Relaxed structures: Pnma Ru4Si3(010) on R-3m CdCN2(01-12)

1 cell of Ru4Si3(010) on 5 of CdCN2(01-12), with [100] along [01-1-1]; the film is strained by +3.2% and +1.9% in the plane and −2.0% along its normal. The learned potential PET-MAD placed the film on the substrate, for up to three pairs of terminations. DFT then relaxed up to 6 Å on each side of the interface, with the rest of the substrate held and the rest of the film rigid, and the same atoms of each slab alone.

The interface (35 C, 35 Cd, 70 N, 48 Ru and 36 Si atoms), relaxed in r2SCAN+rVV10:
224
Lattice="0 5.2726 0 -17.6643 0 0 0 0 43.2" pbc="T T F"
N -15.895 1.879 6.787
N -12.362 1.879 6.787
N -8.829 1.879 6.787
N -5.296 1.879 6.787
N -1.763 1.879 6.787
C -15.895 0.704 7.099
C -12.362 0.704 7.099
C -8.829 0.704 7.099
C -5.297 0.704 7.099
C -1.764 0.704 7.099
Cd -17.661 3.27 7.186
Cd -14.128 3.27 7.186
Cd -10.595 3.27 7.186
Cd -7.062 3.27 7.186
Cd -3.53 3.27 7.186
N -15.896 4.783 7.436
N -12.363 4.783 7.436
N -8.83 4.783 7.436
N -5.297 4.783 7.436
N -1.764 4.783 7.436
N -14.133 3.132 9.538
N -10.6 3.132 9.538
N -7.067 3.132 9.538
N -3.534 3.132 9.538
N -0.001 3.132 9.538
C -14.132 1.978 9.946
C -10.599 1.978 9.946
C -7.066 1.978 9.946
C -3.533 1.978 9.946
C 0 1.978 9.946
Cd -15.899 4.621 9.875
Cd -12.366 4.621 9.875
Cd -8.833 4.621 9.875
Cd -5.3 4.621 9.875
Cd -1.768 4.621 9.875
N -14.131 0.822 10.353
N -10.598 0.822 10.353
N -7.065 0.822 10.353
N -3.532 0.822 10.353
N 0.001 0.822 10.353
N -15.898 4.309 12.236
N -12.365 4.309 12.236
N -8.832 4.309 12.236
N -5.299 4.309 12.236
N -1.766 4.309 12.236
Cd -14.132 0.538 12.712
Cd -10.599 0.538 12.712
Cd -7.066 0.538 12.712
Cd -3.533 0.538 12.712
Cd 0 0.538 12.712
C -15.898 3.175 12.712
C -12.365 3.175 12.712
C -8.832 3.175 12.712
C -5.299 3.175 12.712
C -1.766 3.175 12.712
N -15.898 2.04 13.187
N -12.365 2.04 13.187
N -8.832 2.04 13.187
N -5.299 2.04 13.187
N -1.766 2.04 13.187
N -14.132 0.22 15.057
N -10.599 0.22 15.057
N -7.066 0.22 15.057
N -3.533 0.22 15.057
N 0 0.22 15.057
Cd -15.898 1.722 15.533
Cd -12.365 1.722 15.533
Cd -8.832 1.722 15.533
Cd -5.299 1.722 15.533
Cd -1.766 1.722 15.533
C -14.132 4.358 15.533
C -10.599 4.358 15.533
C -7.066 4.358 15.533
C -3.533 4.358 15.533
C 0 4.358 15.533
N -14.132 3.224 16.009
N -10.599 3.224 16.009
N -7.066 3.224 16.009
N -3.533 3.224 16.009
N 0 3.224 16.009
N -15.898 1.403 17.878
N -12.365 1.403 17.878
N -8.832 1.403 17.878
N -5.299 1.403 17.878
N -1.766 1.403 17.878
C -15.898 0.269 18.354
C -12.365 0.269 18.354
C -8.832 0.269 18.354
C -5.299 0.269 18.354
C -1.766 0.269 18.354
Cd -14.132 2.905 18.354
Cd -10.599 2.905 18.354
Cd -7.066 2.905 18.354
Cd -3.533 2.905 18.354
Cd 0 2.905 18.354
N -15.898 4.407 18.83
N -12.365 4.407 18.83
N -8.832 4.407 18.83
N -5.299 4.407 18.83
N -1.766 4.407 18.83
N -17.621 2.366 20.672
N -3.535 2.45 20.697
N -14.131 2.644 20.669
N -7.077 2.623 20.674
N -10.603 2.7 20.668
Cd -1.756 3.928 21.149
Cd -5.296 4.125 21.11
Cd -12.381 4.221 21.097
C -0.034 1.278 21.226
C -3.469 1.355 21.245
C -14.187 1.519 21.16
C -7.07 1.516 21.207
C -10.568 1.59 21.187
Cd -15.924 4.065 21.168
Cd -8.83 4.17 21.154
N -14.236 0.396 21.652
N -7.06 0.405 21.735
N -10.536 0.475 21.703
N -3.42 0.245 21.787
N -0.102 0.169 21.779
N -1.511 2.942 23.251
N -5.325 3.745 23.321
N -12.359 4.033 23.313
N -8.866 3.811 23.399
N -15.857 3.615 23.455
C -5.24 2.631 23.816
C -12.388 2.926 23.847
C -16.015 2.482 23.889
Cd -14.16 0.083 24.005
Cd -10.663 0.171 24.008
Cd -0.069 4.875 24.112
Cd -3.536 5.088 24.095
Cd -7.028 5.215 24.057
C -9.076 2.935 24.228
C -1.916 2.445 24.259
N -16.149 1.354 24.362
N -5.171 1.534 24.363
N -12.432 1.847 24.42
N -9.226 2.103 25.128
N -2.371 1.975 25.344
Ru -16.882 1.01 26.47
Ru -4.876 1.925 26.5
Ru -2.396 3.86 26.458
Si -12.154 5.086 26.539
Ru -9.943 0.817 26.613
Si -1.655 0.817 26.56
Ru -12.24 2.609 26.621
Si -14.603 1.99 26.702
Si -7.031 2.92 26.722
Si -17.419 3.441 26.724
Ru -14.525 4.547 26.663
Si -4.689 4.664 26.662
Ru -7.121 0.032 26.774
Ru -9.477 3.503 26.758
Si -3.392 2.817 28.413
Si -15.874 0.162 28.486
Ru -3.352 0.326 28.502
Si -5.813 1.004 28.546
Si -10.715 2.143 28.501
Ru -1.06 2.077 28.462
Si -13.473 3.534 28.548
Ru -8.11 1.972 28.566
Ru -15.967 2.852 28.584
Ru -5.652 3.667 28.628
Ru -11.239 4.532 28.607
Ru -0.564 4.711 28.559
Si -8.768 4.916 28.596
Ru -13.558 1.069 28.651
Ru -7.128 0.081 30.485
Si -12.258 0.185 30.548
Si -1.786 0.741 30.485
Ru -16.92 0.991 30.496
Ru -9.916 0.969 30.489
Ru -4.734 1.871 30.543
Si -14.652 2.017 30.549
Ru -12.138 2.728 30.541
Si -7.043 2.815 30.52
Si -17.538 3.36 30.509
Ru -9.409 3.591 30.532
Ru -2.389 3.635 30.457
Ru -14.549 4.501 30.518
Si -4.625 4.71 30.534
Si -10.672 2.209 32.435
Si -8.621 4.839 32.436
Si -15.862 0.135 32.459
Ru -3.342 0.203 32.471
Si -5.823 0.949 32.466
Ru -13.539 1.093 32.493
Ru -8.089 1.964 32.465
Ru -1.06 1.968 32.454
Ru -15.938 2.843 32.467
Si -3.428 2.764 32.46
Si -13.474 3.597 32.467
Ru -5.744 3.725 32.484
Ru -11.2 4.603 32.471
Ru -0.565 4.604 32.452
Ru -9.878 0.938 34.327
Ru -9.411 3.574 34.328
Ru -7.136 0.136 34.413
Si -1.883 0.721 34.389
Ru -16.955 0.961 34.412
Ru -4.717 1.875 34.425
Ru -12.15 2.776 34.417
Si -17.396 3.364 34.388
Ru -2.33 3.596 34.412
Ru -14.572 4.511 34.433
Si -12.219 0.091 34.513
Si -14.65 1.963 34.482
Si -7.068 2.725 34.504
Si -4.639 4.594 34.478
Ru -1.096 2.002 36.194
Ru -0.527 4.637 36.197
Ru -3.359 0.213 36.293
Si -10.899 1.874 36.286
Ru -15.936 2.851 36.297
Si -8.384 4.508 36.286
Si -5.883 1.01 36.404
Ru -13.436 1.065 36.359
Ru -8.312 1.895 36.37
Si -13.4 3.648 36.406
Ru -5.852 3.696 36.356
Ru -10.97 4.533 36.374
Si -15.898 0.313 36.455
Si -3.395 2.941 36.453

The strained slab of Pnma Ru4Si3(010) alone (48 Ru and 36 Si atoms), relaxed in r2SCAN+rVV10:
84
Lattice="0 5.2726 0 -17.6643 0 0 0 0 23.04" pbc="T T F"
Si -12.222 0 6.58
Ru -17.08 1.055 6.645
Ru -4.558 1.858 6.633
Si -14.703 1.954 6.605
Si -7.044 2.635 6.58
Ru -2.183 3.689 6.644
Ru -14.706 4.497 6.634
Si -4.562 4.588 6.604
Ru -7.083 0.091 6.703
Si -2.033 0.989 6.715
Ru -12.181 2.73 6.702
Si -17.231 3.626 6.716
Ru -9.914 0.932 6.805
Ru -9.352 3.567 6.805
Si -15.89 0.165 8.521
Si -5.786 0.948 8.521
Si -3.374 2.798 8.521
Si -13.479 3.586 8.522
Ru -3.299 0.172 8.633
Ru -13.58 1.051 8.583
Ru -8.076 1.97 8.603
Ru -1.017 1.999 8.647
Si -10.666 2.253 8.601
Ru -15.963 2.812 8.634
Ru -5.683 3.683 8.583
Ru -11.19 4.607 8.603
Ru -0.583 4.636 8.648
Si -8.602 4.89 8.601
Ru -7.104 0.078 10.532
Si -12.242 0.189 10.549
Ru -16.895 0.971 10.543
Ru -9.891 0.976 10.537
Ru -4.737 1.857 10.538
Ru -12.161 2.717 10.535
Si -7.021 2.825 10.546
Ru -9.375 3.612 10.536
Ru -2.37 3.605 10.544
Ru -14.525 4.501 10.538
Si -1.766 0.698 10.567
Si -14.615 1.998 10.556
Si -17.499 3.334 10.566
Si -4.645 4.635 10.554
Si -15.85 0.121 12.492
Ru -3.33 0.189 12.504
Si -5.811 0.935 12.499
Ru -13.527 1.078 12.526
Ru -8.077 1.95 12.497
Ru -1.048 1.954 12.487
Si -10.66 2.195 12.468
Si -3.415 2.75 12.493
Ru -15.926 2.829 12.499
Si -13.461 3.583 12.5
Ru -5.731 3.711 12.516
Ru -11.188 4.589 12.504
Ru -0.552 4.59 12.484
Si -8.608 4.825 12.469
Ru -7.124 0.122 14.446
Si -1.871 0.707 14.422
Ru -16.943 0.947 14.444
Ru -9.866 0.924 14.359
Si -17.384 3.35 14.421
Ru -9.399 3.56 14.361
Ru -2.318 3.582 14.445
Si -12.207 0.077 14.545
Si -14.638 1.949 14.515
Ru -4.705 1.861 14.458
Si -7.056 2.711 14.537
Ru -12.137 2.762 14.45
Ru -14.56 4.497 14.466
Si -4.626 4.58 14.511
Ru -1.083 1.988 16.227
Ru -0.515 4.623 16.229
Ru -3.347 0.199 16.325
Si -10.886 1.86 16.319
Ru -15.924 2.837 16.329
Si -8.372 4.494 16.319
Si -5.871 0.996 16.436
Ru -13.424 1.051 16.392
Ru -8.3 1.881 16.402
Si -13.388 3.634 16.438
Ru -5.84 3.682 16.388
Ru -10.958 4.519 16.407
Si -15.886 0.299 16.488
Si -3.383 2.927 16.485
